Relaxed surfaces of Ni33Ta8Te8 (P4mm)

Miller indices refer to the conventional cell with roughly a = 7.3 Å, c = 13.6 Å. A slab's termination, or an adsorbate's site, needn't be the most stable one. Unless it was free, the lattice is the bulk crystal's, which may come from another functional.

A (110) slab (66 Ni, 16 Ta and 16 Te atoms), relaxed in r2SCAN with the first 49 atoms held:
98
Lattice="10.3178 0 0 0 13.5151 0 0 0 23.9454" pbc="T T F"
Ta 0 1.821 10.043
Ta 5.159 1.808 10.043
Ni 2.581 1.875 10.043
Ni 7.737 1.875 10.043
Te 2.593 5.397 10.043
Te 7.725 5.397 10.043
Ni 0 5.604 10.043
Te 0 8.144 10.043
Te 5.159 8.171 10.043
Ni 0 11.636 10.043
Ni 5.159 11.646 10.043
Ta 2.577 11.709 10.043
Ta 7.741 11.709 10.043
Ni 1.288 -0.001 11.33
Ni 3.867 -0.001 11.334
Ni 6.451 -0.001 11.334
Ni 9.03 -0.001 11.33
Ni 1.294 3.619 11.336
Ni 3.875 3.625 11.326
Ni 6.443 3.625 11.326
Ni 9.024 3.619 11.336
Ni 1.291 9.886 11.333
Ni 3.871 9.899 11.33
Ni 6.446 9.899 11.33
Ni 9.027 9.886 11.333
Ta 2.579 1.821 12.622
Ta 7.738 1.821 12.622
Ni 0 1.875 12.623
Ni 5.159 1.875 12.621
Te 0 5.397 12.635
Te 5.159 5.397 12.609
Te 2.579 8.163 12.622
Te 7.738 8.163 12.622
Ni 2.579 11.636 12.622
Ni 7.738 11.636 12.622
Ta 0 11.709 12.619
Ta 5.159 11.709 12.625
Ni 1.292 -0.001 13.91
Ni 3.871 -0.001 13.914
Ni 6.446 -0.001 13.914
Ni 9.026 -0.001 13.91
Ni 1.284 3.625 13.918
Ni 3.865 3.619 13.908
Ni 6.453 3.619 13.908
Ni 9.034 3.625 13.918
Ni 1.288 9.899 13.914
Ni 3.868 9.886 13.911
Ni 6.45 9.886 13.911
Ni 9.03 9.899 13.914
Te 0 3.803 6.526
Te 5.159 3.846 6.547
Te 2.55 9.689 6.534
Te 7.768 9.689 6.534
Ni 0 1.644 7.541
Ni 5.159 1.668 7.546
Ni 2.585 11.856 7.547
Ni 7.733 11.856 7.547
Ta 2.569 1.755 7.621
Ta 7.749 1.755 7.621
Ta 0 11.774 7.621
Ta 5.159 11.787 7.624
Ni 3.848 3.574 8.735
Ni 6.47 3.574 8.735
Ni 1.274 9.942 8.736
Ni 3.885 9.947 8.723
Ni 6.433 9.947 8.723
Ni 9.044 9.942 8.736
Ni 1.289 0.002 8.812
Ni 3.867 0.008 8.81
Ni 6.451 0.008 8.81
Ni 9.029 0.002 8.812
Ni 1.292 3.596 8.753
Ni 9.026 3.596 8.753
Ta 0 1.824 15.191
Ni 2.57 1.78 15.156
Ta 5.159 1.768 15.179
Ni 7.747 1.78 15.156
Ta 2.579 11.689 15.19
Ta 7.739 11.689 15.19
Ni 0 11.766 15.156
Ni 5.159 11.751 15.152
Ni 5.159 4.08 16.089
Te 2.576 4.221 16.137
Te 7.742 4.221 16.137
Te 0 9.423 16.144
Te 5.159 9.394 16.128
Ni 1.299 0.011 16.388
Ni 9.019 0.011 16.388
Ni 3.853 13.5 16.41
Ni 6.465 13.5 16.41
Ni 1.24 2.303 17.196
Ni 3.9 2.288 17.188
Ni 6.418 2.288 17.188
Ni 9.078 2.303 17.196
Ni 3.806 11.24 17.22
Ni 6.512 11.24 17.22
Ni 1.37 11.262 17.225
Ni 8.948 11.262 17.225

A (201) slab (99 Ni, 24 Ta and 24 Te atoms), relaxed in r2SCAN with the first 74 atoms held:
147
Lattice="7.2958 0 0 0 27.9976 0 0 0 27.8278" pbc="T T F"
Ta 1.822 8.928 11.446
Ta 5.474 8.928 11.446
Ta 1.822 22.926 11.45
Ta 5.474 22.926 11.45
Ni 0 16.557 11.618
Ni 0 10.672 11.915
Ni 3.648 10.671 11.916
Ni 0 24.669 11.921
Ni 3.648 24.669 11.921
Te 0 5.03 12.285
Te 3.648 5.037 12.287
Te 0 19.01 12.28
Te 3.648 19.028 12.285
Ni 1.825 12.482 12.408
Ni 5.471 12.482 12.408
Ni 1.825 26.481 12.406
Ni 5.471 26.481 12.406
Ni 1.827 6.705 12.737
Ni 5.469 6.705 12.737
Ni 1.825 20.692 12.734
Ni 5.471 20.692 12.734
Ni 0 0.168 12.856
Ni 3.648 0.175 12.855
Ni 0 14.164 12.867
Ni 3.648 14.169 12.872
Ni 0 8.382 13.19
Ni 3.648 8.392 13.193
Ni 0 22.381 13.19
Ni 3.648 22.381 13.19
Te 1.833 1.886 13.316
Te 5.463 1.886 13.316
Te 1.833 15.88 13.334
Te 5.463 15.88 13.334
Ni 1.821 10.195 13.679
Ni 5.475 10.195 13.679
Ni 1.821 24.194 13.679
Ni 5.475 24.194 13.679
Ta 3.648 11.942 14.151
Ta 0 11.955 14.154
Ta 0 25.954 14.154
Ta 3.648 25.953 14.154
Ni 0 6.218 14.494
Ni 3.648 6.23 14.495
Ni 0 20.216 14.496
Ni 3.648 20.228 14.501
Ni 1.833 13.696 14.624
Ni 5.463 13.696 14.624
Ni 1.83 27.689 14.623
Ni 5.466 27.689 14.623
Ta 1.822 7.976 14.972
Ta 5.474 7.976 14.972
Ta 1.822 21.976 14.968
Ta 5.474 21.976 14.968
Ni 0 1.608 15.14
Ni 0 9.719 15.443
Ni 3.648 9.719 15.443
Ni 0 23.72 15.437
Ni 3.648 23.72 15.438
Te 0 4.06 15.802
Te 3.648 4.079 15.807
Te 0 18.078 15.807
Te 3.648 18.085 15.809
Ni 1.825 11.531 15.928
Ni 5.471 11.531 15.928
Ni 1.825 25.53 15.93
Ni 5.471 25.53 15.93
Ni 1.825 5.742 16.256
Ni 5.471 5.742 16.256
Ni 1.827 19.753 16.259
Ni 5.469 19.753 16.259
Ni 0 13.216 16.378
Ni 3.648 13.223 16.377
Ni 0 27.212 16.389
Ni 3.648 27.217 16.393
Ni 0 8.541 7.458
Ni 3.648 8.575 7.47
Te 0 22.367 7.639
Ta 1.8 10.143 7.984
Ta 5.495 10.143 7.984
Te 0 6.242 8.483
Te 3.648 6.258 8.474
Te 3.648 20.604 8.478
Ni 3.648 11.61 8.57
Ni 0 11.674 8.577
Ni 1.871 13.322 8.915
Ni 5.424 13.322 8.915
Ni 1.822 7.84 9.099
Ni 5.474 7.84 9.099
Ni 0 14.887 9.17
Ni 1.707 21.771 9.27
Ni 5.589 21.771 9.27
Ni 3.648 15.055 9.376
Te 1.735 16.583 9.436
Te 5.561 16.583 9.436
Ni 0 9.441 9.692
Ni 3.648 9.432 9.7
Ni 3.648 23.377 9.776
Ni 0 23.546 9.759
Ni 1.821 11.125 10.246
Ni 5.474 11.125 10.246
Ni 1.842 25.184 10.314
Ni 5.453 25.184 10.314
Ta 0 12.945 10.656
Ta 3.648 12.951 10.65
Ta 0 26.818 10.692
Ta 3.648 26.834 10.677
Ni 0 7.198 10.893
Ni 3.648 7.196 10.893
Ni 3.648 21.144 10.93
Ni 0 21.208 10.973
Ni 1.821 0.485 11.133
Ni 5.474 0.485 11.133
Ni 1.809 14.669 11.096
Ni 5.487 14.669 11.096
Ni 3.648 7.456 16.644
Ni 0 21.513 16.648
Ni 0 7.438 16.668
Ni 3.648 21.52 16.653
Te 1.822 0.833 17.021
Te 5.473 0.833 17.021
Ni 1.785 9.208 17.103
Ni 5.511 9.208 17.103
Te 1.802 14.781 17.064
Te 5.494 14.781 17.064
Ni 1.817 23.301 17.083
Ni 5.479 23.301 17.083
Ta 0 24.935 17.586
Ta 3.648 24.914 17.588
Ta 3.648 10.859 17.654
Ta 0 11.059 17.726
Ni 0 5.408 17.981
Ni 3.648 5.537 17.985
Ni 1.831 26.527 18.083
Ni 5.464 26.527 18.083
Ni 2.029 12.595 18.224
Ni 5.267 12.595 18.224
Ta 1.722 7.115 18.473
Ta 5.574 7.115 18.473
Ni 3.648 8.55 18.761
Ni 0 8.842 18.785
Ni 0 13.633 18.944
Ni 1.977 10.171 19.401
Ni 5.319 10.171 19.401
Ni 3.648 11.802 19.966
Ni 0 11.12 20.18
Te 1.655 12.865 20.784
Te 5.641 12.865 20.784

A (101) slab (66 Ni, 16 Ta and 16 Te atoms), relaxed in r2SCAN with the first 45 atoms held:
98
Lattice="7.2958 0 0 0 15.3586 0 0 0 29.582" pbc="T T F"
Te 1.833 14.047 11.73
Te 5.463 14.047 11.73
Ni 1.827 3.512 12.272
Ni 5.469 3.512 12.272
Ni 0 7.561 12.382
Ni 3.648 7.561 12.382
Ni 1.83 11.612 12.499
Ni 5.466 11.612 12.499
Ni 0 5.04 13.097
Ni 3.648 5.049 13.102
Ni 1.825 9.21 13.276
Ni 5.471 9.21 13.276
Ni 0 13.358 13.442
Ni 0 2.635 13.87
Ni 3.648 2.647 13.874
Ni 1.821 6.693 13.989
Ni 5.475 6.693 13.989
Ni 0 10.742 14.109
Ni 3.648 10.747 14.114
Te 0 0.235 14.649
Te 3.648 0.252 14.658
Ta 1.822 4.237 14.738
Ta 5.474 4.237 14.738
Ta 3.648 8.285 14.849
Ta 0 8.297 14.855
Te 1.833 12.305 14.957
Te 5.463 12.305 14.957
Ni 1.825 1.768 15.476
Ni 5.471 1.768 15.476
Ni 0 5.826 15.597
Ni 3.648 5.826 15.597
Ni 1.833 9.884 15.712
Ni 5.463 9.884 15.712
Ni 0 3.308 16.307
Ni 3.648 3.308 16.307
Ni 1.825 7.478 16.485
Ni 5.471 7.478 16.485
Ni 0 0.901 17.082
Ni 3.648 0.911 17.09
Ni 1.821 4.961 17.2
Ni 5.475 4.961 17.2
Ni 0 9.015 17.309
Ni 3.648 9.022 17.309
Te 0 13.878 17.868
Te 3.648 13.885 17.871
Ni 3.648 6.539 7.549
Ni 0 6.566 7.551
Te 0 4.092 7.98
Te 3.648 4.069 8.002
Ta 1.837 7.945 8.439
Ta 5.459 7.945 8.439
Ni 1.824 5.467 8.991
Ni 5.472 5.467 8.991
Ni 0 9.286 9.331
Ni 3.648 9.298 9.339
Ni 0 6.887 9.938
Ni 3.648 6.886 9.942
Ni 1.824 10.881 10.107
Ni 5.472 10.881 10.107
Ni 0 4.447 10.573
Ni 3.648 4.448 10.58
Ni 1.82 8.396 10.858
Ni 5.476 8.396 10.858
Ni 0 12.505 10.959
Ni 3.648 12.489 11.038
Te 0 2.05 11.399
Te 3.648 2.054 11.402
Ta 1.821 5.964 11.537
Ta 5.475 5.964 11.537
Ta 0 10.092 11.646
Ta 3.648 10.084 11.656
Ta 1.819 2.445 17.939
Ta 5.477 2.445 17.939
Ta 3.648 6.545 18.038
Ta 0 6.577 18.053
Te 1.808 10.5 18.247
Te 5.488 10.5 18.247
Ni 1.822 0.031 18.603
Ni 5.473 0.031 18.603
Ni 0 4.136 18.734
Ni 3.648 4.12 18.727
Ni 1.877 8.057 18.977
Ni 5.418 8.057 18.977
Ni 0 1.648 19.477
Ni 3.648 1.65 19.478
Ni 1.829 5.64 19.648
Ni 5.467 5.64 19.648
Ni 0 9.478 19.863
Ni 1.821 3.242 20.255
Ni 5.475 3.242 20.255
Ni 0 7.032 20.603
Ni 3.648 7.102 20.588
Ta 3.648 4.608 21.147
Ta 0 4.6 21.163
Te 1.801 8.54 21.557
Te 5.495 8.54 21.557
Ni 1.833 6.035 22.021
Ni 5.463 6.035 22.021
